Relaxed surfaces of PtNiCo4 (C2)

Miller indices refer to the conventional cell with roughly a = 4.4 Å, b = 7.6 Å, c = 8.2 Å, beta = 90.3°. A slab's termination, or an adsorbate's site, needn't be the most stable one. Unless it was free, the lattice is the bulk crystal's, which may come from another functional.

A (001) slab (16 Co, 4 Ni and 4 Pt atoms, net moment 32.2 μB), relaxed in RPBE:
24
Lattice="4.4805 0 0 -2.2402 3.8792 0 0 0 28.742" pbc="T T F"
Pt 0.706 0.002 7.082
Co 2.947 1.291 7.218
Ni 0.707 2.587 7.159
Co 1.454 1.307 9.203
Co -0.775 2.576 9.181
Co 1.441 3.875 9.196
Co 2.941 1.312 11.166
Co 0.692 2.568 11.184
Co -1.51 3.876 11.177
Co 1.467 1.303 13.246
Pt 3.689 0 13.267
Ni -0.775 2.578 13.265
Pt 0.791 0 15.475
Co 3.014 1.303 15.496
Ni 0.775 2.578 15.477
Co 1.539 1.312 17.576
Co -0.692 2.568 17.558
Co 1.51 3.876 17.565
Co 3.026 1.307 19.539
Co -1.441 3.875 19.546
Co 0.775 2.576 19.561
Co 1.534 1.291 21.524
Ni -0.707 2.587 21.583
Pt 3.774 0.002 21.66

A (001) slab with O added as an adsorbate (48 Co, 12 Ni, 1 O and 12 Pt atoms, net moment 98 μB), relaxed in RPBE with the first 36 atoms held:
73
Lattice="0 7.7585 0 -6.7207 3.8792 0 0 0 28.742" pbc="T T F"
Pt -6.015 3.881 5.832
Pt -1.534 3.881 5.832
Pt -3.774 7.76 5.832
Ni -3.774 2.587 5.909
Ni -6.014 6.467 5.909
Ni -1.533 6.467 5.909
Co -1.534 1.291 5.968
Co -3.774 5.171 5.968
Co -6.014 9.05 5.968
Co -0.775 2.576 7.931
Co -3.04 3.875 7.946
Co -3.016 6.455 7.931
Co -5.28 7.754 7.946
Co -0.799 7.754 7.946
Co -5.256 10.334 7.931
Co -5.266 5.186 7.953
Co -0.786 5.186 7.953
Co -3.026 9.065 7.953
Co -1.539 1.312 9.916
Co -3.788 2.568 9.934
Co -5.991 3.876 9.927
Co -1.51 3.876 9.927
Co -3.78 5.191 9.916
Co -6.029 6.447 9.934
Co -1.548 6.447 9.934
Co -3.75 7.755 9.927
Co -6.02 9.07 9.916
Ni -0.775 2.578 12.015
Pt -3.032 3.879 12.017
Co -5.254 5.182 11.996
Co -0.774 5.182 11.996
Ni -3.015 6.457 12.015
Pt -5.272 7.759 12.017
Pt -0.791 7.759 12.017
Co -3.014 9.062 11.996
Ni -5.255 10.337 12.015
Co -1.464 1.304 14.243
Ni -3.705 2.58 14.228
Pt -5.928 3.883 14.225
Pt -1.447 3.88 14.223
Co -3.708 5.184 14.238
Ni -5.945 6.458 14.226
Ni -1.464 6.459 14.224
Pt -3.688 7.761 14.226
Co -5.947 9.064 14.244
Co -0.691 2.572 16.316
Co -2.963 3.883 16.31
Co -5.177 5.193 16.329
Co -0.702 5.194 16.323
Co -2.928 6.446 16.304
Co -5.214 7.755 16.311
Co -0.726 7.757 16.322
Co -2.934 9.074 16.321
Co -5.175 10.335 16.309
Co -1.444 1.308 18.294
Co -3.703 2.592 18.288
Co -5.925 3.896 18.315
Co -1.429 3.864 18.295
Co -3.694 5.191 18.274
Co -5.946 6.448 18.313
Co -1.462 6.466 18.307
Co -3.678 7.753 18.276
Co -5.937 9.078 18.274
Co -0.713 5.175 20.242
Co -2.973 9.066 20.241
Ni -2.959 6.464 20.299
Ni -5.168 10.34 20.31
Pt -2.952 3.893 20.381
Co -5.171 5.181 20.406
Pt -5.166 7.805 20.383
Ni -0.712 2.611 20.455
Pt -0.747 7.703 20.484
O -6.534 5.336 21.634

A (001) slab with O added as an adsorbate (48 Co, 12 Ni, 1 O and 12 Pt atoms, net moment 98.2 μB), relaxed in RPBE with the first 36 atoms held:
73
Lattice="0 7.7585 0 -6.7207 3.8792 0 0 0 28.742" pbc="T T F"
Pt -6.015 3.881 5.832
Pt -1.534 3.881 5.832
Pt -3.774 7.76 5.832
Ni -3.774 2.587 5.909
Ni -6.014 6.467 5.909
Ni -1.533 6.467 5.909
Co -1.534 1.291 5.968
Co -3.774 5.171 5.968
Co -6.014 9.05 5.968
Co -0.775 2.576 7.931
Co -3.04 3.875 7.946
Co -3.016 6.455 7.931
Co -5.28 7.754 7.946
Co -0.799 7.754 7.946
Co -5.256 10.334 7.931
Co -5.266 5.186 7.953
Co -0.786 5.186 7.953
Co -3.026 9.065 7.953
Co -1.539 1.312 9.916
Co -3.788 2.568 9.934
Co -5.991 3.876 9.927
Co -1.51 3.876 9.927
Co -3.78 5.191 9.916
Co -6.029 6.447 9.934
Co -1.548 6.447 9.934
Co -3.75 7.755 9.927
Co -6.02 9.07 9.916
Ni -0.775 2.578 12.015
Pt -3.032 3.879 12.017
Co -5.254 5.182 11.996
Co -0.774 5.182 11.996
Ni -3.015 6.457 12.015
Pt -5.272 7.759 12.017
Pt -0.791 7.759 12.017
Co -3.014 9.062 11.996
Ni -5.255 10.337 12.015
Co -1.46 1.304 14.241
Ni -3.698 2.58 14.225
Pt -5.919 3.88 14.222
Pt -1.442 3.882 14.223
Co -3.698 5.185 14.245
Ni -5.939 6.458 14.226
Ni -1.458 6.458 14.226
Pt -3.682 7.76 14.222
Co -5.94 9.063 14.247
Co -0.682 2.57 16.307
Co -2.956 3.878 16.315
Co -5.169 5.195 16.323
Co -0.691 5.195 16.326
Co -2.919 6.458 16.311
Co -5.196 7.758 16.314
Co -0.713 7.762 16.31
Co -2.929 9.075 16.323
Co -5.156 10.334 16.309
Co -1.439 1.303 18.262
Co -3.675 2.57 18.321
Co -5.922 3.878 18.299
Co -1.413 3.871 18.303
Co -3.68 5.198 18.275
Co -5.954 6.463 18.304
Co -1.437 6.474 18.32
Co -3.653 7.776 18.302
Co -5.914 9.074 18.271
Co -5.151 5.194 20.24
Co -0.686 5.186 20.253
Ni -2.959 6.467 20.303
Ni -5.181 10.352 20.312
Ni -0.693 2.62 20.438
Pt -2.958 3.933 20.386
Pt -5.184 7.778 20.386
Co -2.989 9.07 20.4
Pt -0.665 7.715 20.483
O -1.597 1.468 21.612
